Relaxed point defects in NbLiO3 (R3c)

Each is one defect in a periodic cell, named by the atoms that it adds and removes. Nearby atoms may have rearranged, and its site needn't be the most stable one. Unless it was free, the lattice is the bulk crystal's, which may come from another functional.

Nb in place of one O atom (Li16Nb17O47, charge +7), loosely relaxed in r2SCAN:
80
Lattice="-5.1375 -8.8984 0 -10.275 0 0 -5.1375 -2.9661 -9.2571" pbc="T T T"
Nb -17.946 -7.507 -9.232
Nb -12.965 -7.453 -9.233
Li -10.266 -5.971 -8.561
O -11.175 -7.722 -8.363
O -11.269 -4.314 -8.404
O -6.092 -3.961 -8.417
O -14.007 -2.94 -8.402
O -16.147 -10.292 -8.333
O -13.875 -8.801 -8.303
O -8.756 -8.763 -8.284
O -16.294 -7.593 -8.332
O -13.51 -5.874 -8.278
O -8.346 -5.835 -8.346
O -8.636 -3.074 -8.249
Li -17.98 -10.356 -7.671
Li -15.37 -6.106 -7.551
Li -13.055 -10.329 -7.439
Nb -12.504 -4.609 -6.976
Nb -7.93 -4.533 -6.971
Nb -5.045 -3.17 -6.99
Nb -15.475 -8.895 -6.913
Nb -10.284 -8.581 -6.864
O -9.538 -10.386 -6.196
O -11.91 -9.083 -6.051
O -6.65 -5.628 -6.088
O -14.472 -4.574 -6.087
O -12.265 -2.965 -6.063
O -6.814 -2.858 -6.123
O -14.421 -10.205 -5.989
O -17.146 -9.134 -6.015
O -14.837 -7.355 -5.981
O -11.786 -5.962 -5.982
O -9.447 -7.274 -5.904
O -9.45 -4.564 -5.937
Li -10.29 -2.878 -5.355
Li -12.954 -7.439 -5.325
Li -7.6 -7.425 -5.313
Nb -12.879 -10.346 -4.557
Li -5.3 -2.789 -4.639
Nb -2.562 -1.501 -4.577
Nb -10.241 -5.937 -4.531
Nb -5.186 -5.911 -4.546
Li -15.444 -8.881 -3.917
O -8.411 -8.854 -3.753
O -13.755 -6.089 -3.754
O -8.715 -2.873 -3.801
O -13.542 -8.796 -3.72
O -11.241 -7.296 -3.661
O -6.193 -7.269 -3.738
O -11.064 -4.413 -3.696
O -5.807 -4.354 -3.658
O -3.64 -2.802 -3.7
O -11.191 -1.691 -3.711
O -8.584 -6.046 -3.643
O -6.121 -1.616 -3.562
Li -10.255 -8.917 -3.003
Li -12.974 -4.438 -3.05
Li -7.666 -4.376 -3.011
Nb -12.775 -7.38 -2.351
Nb -10.338 -3.143 -2.393
Nb -7.746 -7.37 -2.33
Nb -5.128 -2.926 -2.191
O -9.322 -1.558 -1.562
O -6.766 -8.861 -1.49
O -9.425 -7.584 -1.418
O -14.584 -7.461 -1.436
O -12.18 -5.83 -1.394
O -9.255 -4.368 -1.408
O -11.92 -8.707 -1.346
O -7.034 -5.976 -1.304
O -4.092 -4.251 -1.316
O -6.747 -3.222 -1.264
O -11.851 -3.087 -1.314
O -4.474 -1.409 -1.287
Li -5.144 -5.778 -0.807
Li -7.507 -1.535 -0.775
Nb -15.3 -9.062 -0.732
Li -10.302 -5.922 -0.67
Li -2.607 -1.513 -0.711
Nb -10.222 -8.752 -0.009

Nb in place of one O atom (Li16Nb17O47, charge -1), loosely relaxed in r2SCAN:
80
Lattice="-5.1375 -8.8984 0 -10.275 0 0 -5.1375 -2.9661 -9.2571" pbc="T T T"
Nb -15.411 -11.834 -9.218
Nb -17.981 -7.44 -9.232
Nb -12.93 -7.405 -9.24
O -13.658 -3.08 -8.461
O -11.185 -7.706 -8.438
O -6.123 -4.358 -8.416
O -11.255 -4.329 -8.358
O -16.101 -10.305 -8.327
O -13.858 -8.783 -8.326
O -8.659 -8.797 -8.35
O -16.298 -7.586 -8.341
O -13.562 -5.877 -8.301
O -8.429 -5.886 -8.347
O -8.599 -3.109 -8.34
Li -10.329 -5.976 -7.693
Li -17.937 -10.323 -7.633
Li -15.436 -5.974 -7.641
Li -12.998 -10.38 -7.518
Nb -5.15 -2.841 -7.231
Nb -10.394 -9.011 -7.072
Nb -7.656 -4.497 -7.013
Nb -12.896 -4.315 -7.008
Nb -15.433 -8.882 -6.886
O -12.011 -9.089 -6.062
O -6.95 -2.834 -6.056
O -9.227 -10.368 -6.025
O -14.45 -10.255 -6.011
O -17.094 -9.045 -6.002
O -9.572 -7.384 -5.999
O -14.735 -7.34 -6.014
O -11.885 -5.787 -6.048
O -6.715 -5.814 -6.037
O -14.614 -4.555 -5.956
O -9.353 -4.598 -6.043
O -12.129 -2.89 -6.026
Li -12.854 -7.395 -5.346
Li -7.739 -7.416 -5.312
Li -10.269 -3.005 -5.298
Nb -10.296 -5.992 -4.855
Li -5.104 -3.013 -4.783
Nb -5.141 -5.899 -4.583
Nb -7.7 -1.481 -4.593
Nb -2.603 -1.471 -4.583
O -10.922 -4.376 -3.752
O -8.663 -2.866 -3.754
O -13.526 -8.816 -3.732
O -8.43 -8.833 -3.729
O -11.289 -7.274 -3.726
O -6.154 -7.283 -3.737
O -13.73 -6.069 -3.744
O -8.617 -6.093 -3.72
O -11.16 -1.658 -3.733
O -6.013 -1.66 -3.672
O -5.833 -4.386 -3.625
O -3.555 -2.84 -3.636
Li -15.419 -8.892 -3.29
Li -10.291 -8.867 -3.008
Li -7.745 -4.451 -3.026
Li -12.81 -4.448 -3.037
Nb -12.762 -7.387 -2.363
Nb -7.806 -7.291 -2.377
Nb -10.333 -3.052 -2.378
Nb -5.154 -2.933 -2.194
O -6.823 -8.754 -1.468
O -14.53 -7.441 -1.495
O -9.495 -1.522 -1.485
O -11.852 -8.758 -1.415
O -9.429 -7.569 -1.404
O -7.032 -5.855 -1.413
O -12.137 -5.835 -1.42
O -9.273 -4.368 -1.419
O -4.146 -4.31 -1.37
O -11.951 -3.133 -1.395
O -4.43 -1.4 -1.359
O -6.821 -3.098 -1.328
Li -5.168 -5.82 -0.783
Li -10.293 -5.928 -0.672
Li -2.555 -1.468 -0.691
Li -7.703 -1.441 -0.685
Nb -15.421 -8.864 -0.462

Nb in place of one O atom (Li16Nb17O47, charge +2, atomic moments summing to 0.8 μB), loosely relaxed in r2SCAN:
80
Lattice="-5.1375 -8.8984 0 -10.275 0 0 -5.1375 -2.9661 -9.2571" pbc="T T T"
Nb -17.965 -7.463 -9.252
Nb -15.411 -11.819 -9.229
O -11.166 -7.693 -8.438
O -16.296 -7.59 -8.353
O -8.41 -5.875 -8.368
O -11.281 -4.313 -8.36
O -13.759 -3.179 -8.36
O -16.115 -10.304 -8.337
O -13.863 -8.804 -8.346
O -8.676 -8.762 -8.328
O -13.532 -5.921 -8.291
O -6.103 -4.296 -8.343
O -8.617 -3.125 -8.337
Li -15.435 -5.958 -7.659
Li -10.326 -5.907 -7.723
Li -17.939 -10.321 -7.627
Li -13.026 -10.375 -7.55
Nb -5.157 -2.793 -7.22
Nb -10.378 -8.773 -7.018
Nb -7.767 -4.558 -7.001
Nb -15.429 -8.881 -6.908
Nb -12.79 -4.423 -6.942
O -11.974 -9.094 -6.073
O -11.818 -5.847 -6.079
O -6.92 -2.916 -6.107
O -14.415 -10.252 -6.032
O -9.326 -10.327 -6.023
O -17.095 -9.083 -6.02
O -9.508 -7.375 -5.98
O -14.749 -7.34 -6.03
O -6.705 -5.79 -6.037
O -9.392 -4.615 -6.044
O -14.546 -4.51 -6.002
O -12.159 -2.908 -6.019
Li -12.881 -7.396 -5.346
Li -7.676 -7.422 -5.311
Li -10.269 -2.956 -5.323
Li -5.105 -3.007 -4.777
Nb -10.276 -5.959 -4.674
Nb -7.736 -10.366 -4.59
Nb -5.145 -5.909 -4.595
Nb -7.714 -1.487 -4.594
O -13.717 -6.103 -3.777
O -8.687 -2.871 -3.774
O -13.521 -8.85 -3.721
O -8.411 -8.826 -3.736
O -11.268 -7.308 -3.738
O -6.156 -7.266 -3.741
O -8.6 -6.064 -3.714
O -10.953 -4.408 -3.737
O -3.56 -2.81 -3.652
O -11.17 -1.673 -3.726
O -6.04 -1.682 -3.687
O -5.802 -4.391 -3.642
Li -15.434 -8.875 -3.43
Li -10.278 -8.917 -3.004
Li -12.873 -4.435 -3.032
Li -7.7 -4.425 -3.026
Nb -10.328 -3.012 -2.354
Nb -12.775 -7.38 -2.348
Nb -7.8 -7.324 -2.347
Nb -5.155 -2.932 -2.187
O -6.824 -8.771 -1.46
O -14.534 -7.421 -1.476
O -11.893 -8.75 -1.4
O -9.436 -7.572 -1.414
O -7.022 -5.885 -1.402
O -12.135 -5.844 -1.426
O -9.276 -4.369 -1.424
O -4.115 -4.298 -1.39
O -11.932 -3.123 -1.395
O -9.496 -1.539 -1.415
O -4.459 -1.383 -1.375
O -6.819 -3.127 -1.335
Li -5.162 -5.785 -0.808
Li -10.296 -5.937 -0.663
Li -2.593 -1.475 -0.692
Li -7.678 -1.468 -0.65
Nb -15.416 -8.854 -0.489
Nb -7.834 -4.455 -0.022

Nb in place of one O atom (Li16Nb17O47, charge +4, atomic moments summing to 0.9 μB), loosely relaxed in r2SCAN:
80
Lattice="-5.1375 -8.8984 0 -10.275 0 0 -5.1375 -2.9661 -9.2571" pbc="T T T"
Nb -15.446 -11.798 -9.201
O -8.636 -8.851 -8.383
O -13.881 -8.746 -8.363
O -16.308 -7.575 -8.361
O -16.112 -10.279 -8.305
O -11.197 -7.57 -8.307
O -8.452 -5.951 -8.343
O -13.555 -5.872 -8.287
O -11.385 -4.258 -8.349
O -6.174 -4.209 -8.267
O -8.681 -3.165 -8.272
O -13.897 -3.103 -8.259
Li -13.187 -10.349 -7.692
Li -15.442 -5.903 -7.686
Li -10.389 -5.811 -7.717
Li -17.935 -10.404 -7.587
Nb -10.13 -8.672 -7.159
Nb -5.338 -2.669 -7.073
Nb -7.784 -4.635 -6.975
Nb -15.434 -8.831 -6.912
Nb -12.827 -4.414 -6.901
O -11.652 -9.844 -6.671
O -14.342 -10.188 -6.053
O -6.734 -5.911 -6.051
O -9.456 -4.655 -6.051
O -14.635 -4.39 -6.052
O -9.18 -10.312 -6.033
O -14.725 -7.302 -6.028
O -11.884 -5.81 -6.02
O -12.133 -2.92 -5.992
O -17.034 -9.053 -5.946
O -9.568 -7.414 -5.908
O -6.989 -3.201 -5.861
Li -10.265 -2.911 -5.389
Li -7.699 -7.456 -5.229
Li -12.956 -7.253 -5.234
Li -5.03 -3.107 -4.708
Nb -7.676 -1.583 -4.653
Nb -10.283 -5.89 -4.632
Nb -5.202 -5.917 -4.612
Nb -2.584 -1.473 -4.569
O -13.381 -8.827 -3.875
O -13.762 -6.105 -3.777
Li -15.344 -8.865 -3.688
O -8.364 -8.823 -3.678
O -11.257 -7.294 -3.74
O -6.139 -7.247 -3.67
O -8.61 -6.069 -3.703
O -10.975 -4.394 -3.678
O -8.67 -2.831 -3.722
O -11.119 -1.661 -3.703
O -5.986 -1.69 -3.725
O -5.778 -4.426 -3.579
O -3.528 -2.807 -3.613
Li -10.26 -8.917 -3.052
Li -12.915 -4.467 -3.054
Li -7.692 -4.419 -2.98
Nb -12.742 -7.41 -2.384
Nb -7.826 -7.32 -2.306
Nb -10.332 -2.985 -2.338
Nb -5.15 -2.881 -2.175
O -14.535 -7.501 -1.514
O -12.149 -5.846 -1.461
Li -5.163 -5.82 -1.461
O -11.909 -8.762 -1.393
O -9.451 -7.552 -1.377
O -7.046 -5.873 -1.369
O -9.267 -4.328 -1.429
O -4.109 -4.277 -1.393
O -6.822 -8.715 -1.31
O -11.929 -3.075 -1.336
O -6.81 -3.112 -1.325
O -9.478 -1.558 -1.31
O -4.457 -1.355 -1.332
Li -10.285 -5.899 -0.675
Li -7.648 -1.491 -0.611
Li -2.618 -1.418 -0.647
Nb -15.373 -8.883 -0.468
Nb -12.797 -4.467 -0.063
Nb -7.824 -4.404 -0.003

Nb in place of one O atom (Li16Nb17O47, charge +6, atomic moments summing to 0.9 μB), loosely relaxed in r2SCAN:
80
Lattice="-5.1375 -8.8984 0 -10.275 0 0 -5.1375 -2.9661 -9.2571" pbc="T T T"
Nb -15.431 -11.796 -9.218
Nb -12.908 -7.381 -9.182
O -16.042 -10.292 -8.268
O -8.494 -8.834 -8.314
O -13.874 -8.747 -8.327
O -16.297 -7.574 -8.316
O -8.429 -5.922 -8.27
O -13.578 -5.842 -8.272
O -11.331 -4.285 -8.299
O -6.173 -4.228 -8.292
O -8.645 -3.164 -8.293
O -13.853 -3.088 -8.284
O -11 -10.275 -8.217
O -11.242 -7.595 -8.174
Li -12.991 -10.375 -7.82
Li -10.355 -5.892 -7.668
Li -17.802 -10.437 -7.598
Li -15.446 -5.952 -7.637
Nb -9.972 -8.729 -7.228
Nb -5.214 -2.915 -7.097
Nb -7.881 -4.567 -6.953
Nb -15.403 -8.839 -6.871
Nb -12.747 -4.472 -6.932
O -9.541 -10.27 -5.993
O -14.208 -10.136 -6.035
O -17.068 -9.102 -5.995
O -14.768 -7.274 -6.003
O -9.608 -7.342 -6.001
O -11.895 -5.826 -5.971
O -6.748 -5.737 -5.992
O -9.484 -4.58 -5.986
O -14.609 -4.401 -6.01
O -12.265 -2.875 -6.008
O -6.921 -2.897 -5.986
Li -10.356 -2.893 -5.412
Li -7.697 -7.43 -5.277
Li -13.005 -7.252 -5.174
Nb -10.297 -5.935 -4.593
Nb -5.206 -5.897 -4.573
Li -5.14 -2.978 -4.65
Nb -7.782 -1.621 -4.483
Nb -2.557 -1.469 -4.531
O -13.437 -8.835 -3.78
O -8.397 -8.789 -3.74
O -11.271 -7.313 -3.711
O -6.157 -7.223 -3.651
O -13.774 -6.106 -3.728
O -8.627 -6.059 -3.702
O -11.018 -4.398 -3.659
O -8.722 -2.951 -3.655
O -11.148 -1.655 -3.718
O -3.58 -2.764 -3.599
O -6.078 -1.676 -3.632
Li -15.384 -8.843 -3.459
O -5.779 -4.396 -3.542
Li -10.262 -8.951 -3.054
Li -12.957 -4.45 -3.121
Li -7.663 -4.465 -2.9
Nb -12.752 -7.395 -2.327
Nb -7.841 -7.332 -2.318
Nb -10.335 -3.07 -2.323
Nb -5.154 -2.909 -2.113
O -14.543 -7.506 -1.497
Li -5.21 -5.844 -1.497
O -6.825 -8.764 -1.41
O -9.459 -7.567 -1.374
O -7.115 -5.857 -1.365
O -12.145 -5.82 -1.414
O -9.542 -1.45 -1.449
O -11.923 -8.743 -1.324
O -9.331 -4.298 -1.332
O -4.148 -4.293 -1.289
O -6.833 -3.13 -1.275
O -11.972 -3.015 -1.327
O -4.462 -1.359 -1.321
Li -10.266 -5.927 -0.599
Li -7.703 -1.489 -0.635
Li -2.643 -1.386 -0.639
Nb -15.425 -8.886 -0.485
Nb -12.713 -4.37 -0.093

Nb in place of one Li atom (Li15Nb17O48, charge +4), loosely relaxed in r2SCAN:
80
Lattice="-5.1375 -8.8984 0 -10.275 0 0 -5.1375 -2.9661 -9.2571" pbc="T T T"
Nb -5.14 -2.97 -9.24
O -11.176 -7.567 -8.372
O -8.414 -5.902 -8.365
O -11.243 -4.339 -8.368
O -6.144 -4.322 -8.355
O -13.742 -3.164 -8.352
O -16.099 -10.326 -8.337
O -10.942 -10.324 -8.346
O -13.839 -8.789 -8.341
O -8.689 -8.779 -8.328
O -16.302 -7.596 -8.341
O -13.536 -5.889 -8.322
O -8.603 -3.139 -8.331
Li -18.006 -10.4 -7.671
Li -12.825 -10.399 -7.675
Li -15.419 -5.906 -7.668
Li -10.28 -5.935 -7.635
Nb -15.421 -8.894 -6.987
Nb -10.385 -8.756 -7.033
Nb -7.782 -4.613 -7.03
Nb -12.675 -4.432 -7.024
O -9.347 -10.336 -6.051
O -14.421 -10.273 -6.05
O -17.103 -9.072 -6.048
O -11.943 -9.1 -6.027
O -14.721 -7.353 -6.046
O -9.601 -7.362 -6.039
O -11.845 -5.808 -6.043
O -6.694 -5.793 -6.037
O -9.381 -4.64 -6.04
O -14.548 -4.531 -6.043
O -12.178 -2.907 -6.032
O -6.935 -2.934 -6.046
Li -12.787 -7.388 -5.306
Li -7.76 -7.378 -5.311
Li -10.282 -3.034 -5.312
Nb -5.145 -2.961 -5.315
Nb -17.861 -10.27 -4.615
Nb -13.016 -10.334 -4.62
Nb -15.377 -6.097 -4.613
Nb -10.277 -5.938 -4.575
O -5.751 -4.354 -3.833
O -3.635 -2.804 -3.841
O -6.033 -1.75 -3.839
O -13.567 -8.83 -3.694
O -8.396 -8.84 -3.719
O -11.287 -7.302 -3.729
O -6.124 -7.336 -3.697
O -13.726 -6.111 -3.728
O -8.586 -6.13 -3.731
O -10.953 -4.381 -3.723
O -8.703 -2.858 -3.725
O -11.138 -1.638 -3.697
Li -10.291 -8.908 -3.06
Li -7.701 -4.461 -3.06
Li -12.845 -4.436 -3.063
Li -15.417 -8.898 -2.861
Nb -12.827 -7.428 -2.27
Nb -7.714 -7.393 -2.268
Nb -10.297 -2.98 -2.271
Nb -5.145 -2.968 -2.205
O -11.835 -8.793 -1.422
O -6.713 -8.76 -1.416
O -14.504 -7.605 -1.41
O -9.399 -7.583 -1.39
O -12.143 -5.872 -1.391
O -7.019 -5.859 -1.415
O -9.284 -4.351 -1.396
O -4.154 -4.352 -1.416
O -11.973 -3.152 -1.42
O -6.831 -3.125 -1.41
O -9.606 -1.443 -1.408
O -4.43 -1.424 -1.417
Li -5.157 -5.973 -0.739
Li -10.277 -5.937 -0.73
Li -2.527 -1.475 -0.741
Li -7.733 -1.45 -0.734
Nb -10.225 -8.848 -0.011
Nb -12.826 -4.529 -0.018
Nb -7.793 -4.434 -0.014

Nb in place of one Li atom (Li15Nb17O48, charge +3, atomic moments summing to 0.9 μB), loosely relaxed in r2SCAN:
80
Lattice="-5.1375 -8.8984 0 -10.275 0 0 -5.1375 -2.9661 -9.2571" pbc="T T T"
Nb -5.135 -2.969 -9.223
O -16.104 -10.327 -8.353
O -13.84 -8.795 -8.35
O -11.172 -7.589 -8.366
O -8.415 -5.897 -8.363
O -11.246 -4.341 -8.375
O -6.147 -4.325 -8.355
O -13.73 -3.161 -8.356
O -10.948 -10.326 -8.34
O -8.686 -8.778 -8.347
O -16.3 -7.586 -8.349
O -13.526 -5.896 -8.333
O -8.603 -3.139 -8.34
Li -18.005 -10.395 -7.672
Li -12.828 -10.398 -7.671
Li -15.405 -5.898 -7.671
Li -10.287 -5.947 -7.637
Nb -15.418 -8.898 -6.993
Nb -10.347 -8.798 -6.99
Nb -7.782 -4.586 -7.016
Nb -12.7 -4.438 -6.995
O -14.426 -10.272 -6.055
O -17.106 -9.072 -6.061
O -14.51 -4.571 -6.072
O -9.335 -10.311 -6.05
O -11.954 -9.096 -6.033
O -14.717 -7.37 -6.048
O -9.586 -7.359 -6.039
O -11.831 -5.822 -6.046
O -6.687 -5.786 -6.042
O -9.387 -4.636 -6.039
O -12.156 -2.904 -6.039
O -6.974 -2.939 -6.031
Li -12.793 -7.387 -5.314
Li -7.747 -7.378 -5.31
Li -10.279 -3.026 -5.308
Nb -5.168 -2.994 -5.268
Nb -17.871 -10.276 -4.627
Nb -13.004 -10.322 -4.611
Nb -15.386 -6.082 -4.621
Nb -10.279 -5.939 -4.584
O -5.786 -4.399 -3.785
O -3.608 -2.819 -3.839
O -6.056 -1.695 -3.816
O -13.588 -8.814 -3.699
O -8.397 -8.842 -3.719
O -11.289 -7.302 -3.73
O -6.126 -7.349 -3.717
O -13.728 -6.101 -3.732
O -8.588 -6.129 -3.734
O -10.951 -4.384 -3.725
O -8.705 -2.85 -3.722
O -11.144 -1.637 -3.702
Li -10.292 -8.897 -3.054
Li -12.838 -4.433 -3.059
Li -7.717 -4.467 -3.048
Li -15.425 -8.896 -2.866
Nb -12.838 -7.418 -2.274
Nb -7.712 -7.4 -2.278
Nb -10.283 -2.978 -2.273
Nb -5.152 -2.969 -2.231
O -11.845 -8.788 -1.427
O -6.708 -8.759 -1.413
O -14.51 -7.597 -1.404
O -9.395 -7.588 -1.397
O -12.146 -5.867 -1.399
O -7.016 -5.865 -1.422
O -9.279 -4.348 -1.402
O -4.156 -4.338 -1.419
O -11.968 -3.146 -1.424
O -6.825 -3.124 -1.406
O -9.603 -1.44 -1.402
O -4.436 -1.425 -1.428
Li -5.155 -5.961 -0.725
Li -10.273 -5.936 -0.737
Li -7.729 -1.452 -0.722
Li -2.531 -1.47 -0.746
Nb -10.242 -8.866 -0.011
Nb -12.829 -4.509 -0.015
Nb -7.76 -4.441 -0.003

One Li vacancy (Li37Nb38O114, charge -1), relaxed in r2SCAN:
189
Lattice="7.7062 10.3815 4.6286 12.8437 -1.4831 -4.6286 -5.1375 11.8645 -4.6286" pbc="T T T"
Nb 7.705 10.381 -9.222
Nb 5.139 8.912 -6.922
Nb 10.262 8.894 -6.922
Nb 7.715 13.339 -6.922
O 11.285 7.53 -6.06
O 8.622 8.623 -6.068
O 3.449 8.711 -6.058
O 0.687 10.438 -6.052
O 5.726 10.47 -6.071
O 8.774 12.054 -6.07
O 8.389 14.905 -6.06
O 11.267 16.433 -6.052
O 11.168 4.274 -6.049
O 8.381 5.96 -6.033
O 6.128 7.546 -6.039
O 10.954 10.431 -6.038
O 3.542 12.009 -6.032
O 6.041 13.17 -6.036
O 11.199 13.177 -6.03
Li 5.145 5.936 -5.31
Li 10.265 5.942 -5.308
Li 2.58 10.387 -5.308
Li 12.837 10.389 -5.309
Li 5.135 14.823 -5.309
Li 10.273 14.819 -5.308
Nb 10.275 2.965 -4.608
Nb 2.569 7.416 -4.62
Nb 12.841 7.415 -4.62
Nb 7.692 7.482 -4.602
Nb 5.202 11.842 -4.601
Nb 10.222 11.818 -4.602
Nb -0.001 11.864 -4.608
Nb 7.707 16.311 -4.62
Nb 12.843 16.314 -4.609
O 14.424 1.611 -3.752
O -3.247 8.949 -3.75
O 11.944 20.582 -3.752
O 12.159 0.061 -3.728
O 9.283 1.603 -3.732
O 6.811 2.795 -3.744
O 11.953 2.792 -3.741
O 4.448 4.506 -3.738
O 9.591 4.506 -3.734
O 14.729 4.51 -3.739
O 1.576 6.052 -3.742
O 6.707 6.065 -3.746
O 11.852 6.051 -3.737
O -0.888 7.234 -3.741
O 4.24 7.242 -3.734
O 9.375 7.241 -3.73
O 14.521 7.235 -3.743
O 12.158 8.946 -3.731
O 1.885 8.955 -3.736
O -0.988 10.497 -3.741
O 4.154 10.505 -3.729
O 14.423 10.496 -3.74
O -3.456 11.685 -3.73
O 1.678 11.685 -3.737
O 11.944 11.673 -3.746
O -0.684 13.404 -3.73
O 4.469 13.404 -3.744
O 9.591 13.395 -3.728
O 14.723 13.397 -3.742
O 1.586 14.949 -3.744
O 6.723 14.953 -3.733
O 11.851 14.95 -3.736
O 4.249 16.139 -3.74
O 9.384 16.135 -3.738
O 14.521 16.135 -3.732
O 7.023 17.854 -3.74
O 12.155 17.852 -3.74
O 9.28 19.398 -3.74
O 14.417 19.396 -3.73
O 6.983 8.928 -3.644
O 9.326 10.48 -3.645
O 6.811 11.734 -3.645
Li 10.258 -0.004 -2.978
Li 12.841 4.448 -2.995
Li 2.57 4.455 -2.993
Li 7.701 4.463 -3.009
Li -0.001 8.899 -2.995
Li 5.115 8.902 -2.967
Li 10.28 8.878 -2.967
Li 15.404 8.897 -2.993
Li 2.582 13.344 -3.009
Li 12.832 13.336 -3.009
Li -2.565 13.362 -2.98
Li 7.718 13.362 -2.967
Li 5.14 17.791 -2.993
Li 10.274 17.795 -2.995
Li 15.42 17.784 -2.977
Nb 7.706 1.483 -2.286
Nb 0.001 5.931 -2.301
Nb 5.153 5.936 -2.309
Nb 10.266 5.937 -2.301
Nb 15.413 5.934 -2.301
Nb 2.576 10.386 -2.301
Nb 7.705 10.381 -2.303
Nb 12.831 10.395 -2.309
Nb -0.001 14.831 -2.286
Nb 5.132 14.815 -2.309
Nb 10.274 14.822 -2.301
Nb 15.411 14.831 -2.286
Nb 7.703 19.28 -2.301
O 3.56 0.116 -1.418
O 6.02 1.31 -1.421
O 3.261 3.023 -1.419
O 8.392 3.037 -1.429
O 0.998 4.571 -1.427
O 6.132 4.57 -1.426
O 11.261 4.574 -1.423
O 3.468 5.754 -1.428
O 8.595 5.764 -1.42
O 13.736 5.763 -1.424
O 0.692 7.47 -1.427
O 5.817 7.468 -1.404
O 10.958 7.474 -1.418
O 16.095 7.476 -1.427
O 3.564 9.02 -1.418
O 8.698 9.023 -1.39
O 13.836 9.026 -1.43
O 0.9 10.21 -1.421
O 6.035 10.204 -1.388
O 11.175 10.203 -1.401
O 16.302 10.212 -1.417
O 3.264 11.921 -1.423
O 8.389 11.919 -1.391
O 13.528 11.923 -1.426
O 18.672 11.922 -1.418
O 1.005 13.461 -1.429
O 6.13 13.475 -1.404
O 11.263 13.461 -1.422
O 16.408 13.457 -1.423
O 13.725 14.648 -1.426
O 3.461 14.653 -1.424
O 8.6 14.652 -1.416
O 0.694 16.379 -1.424
O 5.818 16.367 -1.43
O 10.961 16.363 -1.423
O 3.558 17.911 -1.419
O 8.694 17.913 -1.426
O 0.891 19.108 -1.416
O 6.03 19.1 -1.424
Li 0.005 2.972 -0.674
Li 5.142 2.969 -0.675
Li 2.575 7.416 -0.684
Li 7.704 7.42 -0.671
Li 12.841 7.423 -0.684
Li 17.975 7.418 -0.675
Li 5.141 11.865 -0.671
Li 10.272 11.863 -0.671
Li 15.409 11.869 -0.675
Li 2.567 16.31 -0.675
Li 7.702 16.31 -0.684
Li 5.139 20.758 -0.675
Nb 7.707 4.447 0.016
Nb 2.578 4.457 0.012
Nb 5.142 8.904 0.024
Nb 10.266 8.9 0.024
Nb 15.399 8.903 0.012
Nb 2.566 13.346 0.016
Nb 7.708 13.339 0.024
Nb 12.844 13.349 0.017
Nb 5.139 17.784 0.012
O 4.252 4.272 0.892
O 7.024 5.991 0.897
O 4.146 7.534 0.895
O 9.286 7.532 0.908
O 6.815 8.721 0.909
O 11.952 8.721 0.895
O 4.45 10.437 0.909
O 9.589 10.437 0.911
O 14.724 10.443 0.895
O 6.716 11.983 0.909
O 11.849 11.984 0.896
O 4.247 13.166 0.895
O 9.384 13.172 0.907
O 7.022 14.887 0.897
O 4.144 16.427 0.893
Li 5.139 5.932 1.636
Li 12.841 10.384 1.636
Li 5.135 14.827 1.636
Li 7.705 10.381 1.651
Nb 7.705 7.413 2.339
Nb 5.135 11.866 2.339
Nb 10.276 11.866 2.339
O 8.389 8.955 3.22
O 6.131 10.505 3.22
O 8.602 11.686 3.223
